Relaxed structures: In0.5Al0.125Ga0.375As/GaAs0.0625Sb0.9375 on InP(001)

Each layer is strained to the substrate's lattice, and an alloy is one quasirandom cell.

A superlattice of the two layers (Al3As26Ga31In14Sb22), relaxed in r2SCAN:
96
Lattice="8.3226 0 0 0 8.3226 0 0 0 36.3223" pbc="T T T"
In 0.005 4.181 0.699
Al 4.158 4.185 0.685
In 4.186 8.302 0.744
In 8.292 8.298 0.757
As 2.196 4.163 2.129
As 6.133 4.253 2.168
As 2.08 0.004 2.267
As 6.235 8.225 2.354
In 6.203 2.13 3.741
Ga 6.203 6.186 3.718
In 2.124 2.125 3.761
In 2.119 6.202 3.756
As 8.21 6.129 5.138
As 8.32 2.193 5.26
As 4.278 6.236 5.255
As 4.169 2.082 5.38
Ga 8.282 4.2 6.644
In 8.283 8.287 6.648
Ga 4.195 4.195 6.656
Al 4.2 8.288 6.661
As 2.078 4.261 7.948
As 6.238 4.165 8.055
As 2.187 8.214 8.05
As 6.134 0.003 8.159
Ga 2.119 6.199 9.445
In 2.118 2.113 9.468
Ga 6.206 2.118 9.466
Ga 6.211 6.211 9.453
As 0 6.229 10.733
As 8.21 2.085 10.851
As 4.169 6.12 10.858
As 4.279 2.197 10.978
In 8.273 8.276 12.346
Al 4.212 4.2 12.4
In 8.268 4.2 12.374
In 4.201 8.281 12.352
As 2.074 0.001 13.833
As 2.173 4.166 13.751
As 6.147 4.281 13.94
As 6.24 8.204 13.976
In 2.097 2.106 15.349
In 6.225 2.077 15.395
In 2.094 6.222 15.354
Ga 6.225 6.248 15.443
As 0.02 2.079 16.926
As 8.257 6.244 16.856
As 4.223 6.258 16.889
As 4.14 2.064 16.962
Ga 4.17 4.178 18.232
Ga 8.312 4.178 18.221
Ga 0.065 8.31 18.272
Ga 4.092 8.307 18.308
As 2.071 8.303 19.739
Sb 2.076 4.182 19.767
Sb 6.244 4.161 19.796
Sb 6.249 8.322 19.793
Ga 2.077 1.98 21.208
Ga 2.077 6.346 21.244
Ga 6.244 2.078 21.343
Ga 6.245 6.244 21.344
Sb 4.129 2.061 22.847
Sb 0.032 2.062 22.851
Sb 0.023 6.261 22.863
Sb 4.137 6.262 22.858
Ga 0.003 0.003 24.438
Ga 4.158 0.003 24.438
Ga 0.022 4.159 24.409
Ga 4.141 4.159 24.408
Sb 2.08 0 25.998
Sb 6.243 0.002 25.991
Sb 2.08 4.162 25.997
Sb 6.245 4.161 25.985
Ga 2.078 2.081 27.554
Ga 6.246 2.068 27.568
Ga 2.078 6.243 27.556
Ga 6.246 6.256 27.57
Sb 0.015 2.054 29.136
Sb 4.148 2.062 29.12
Sb 0.016 6.269 29.143
Sb 4.147 6.262 29.126
Ga 4.16 4.158 30.647
Ga 4.069 0.005 30.733
Ga 0.003 4.158 30.656
Ga 0.094 0.005 30.773
As 2.103 0.013 32.227
Sb 6.223 0.003 32.228
Sb 2.086 4.151 32.208
Sb 6.239 4.158 32.204
Ga 2.106 1.994 33.72
Ga 2.103 6.332 33.67
Ga 6.223 2.088 33.78
Ga 6.221 6.235 33.769
Sb 0.026 6.268 35.232
Sb 0.009 2.052 35.275
Sb 4.135 6.187 35.31
Sb 4.159 2.14 35.354
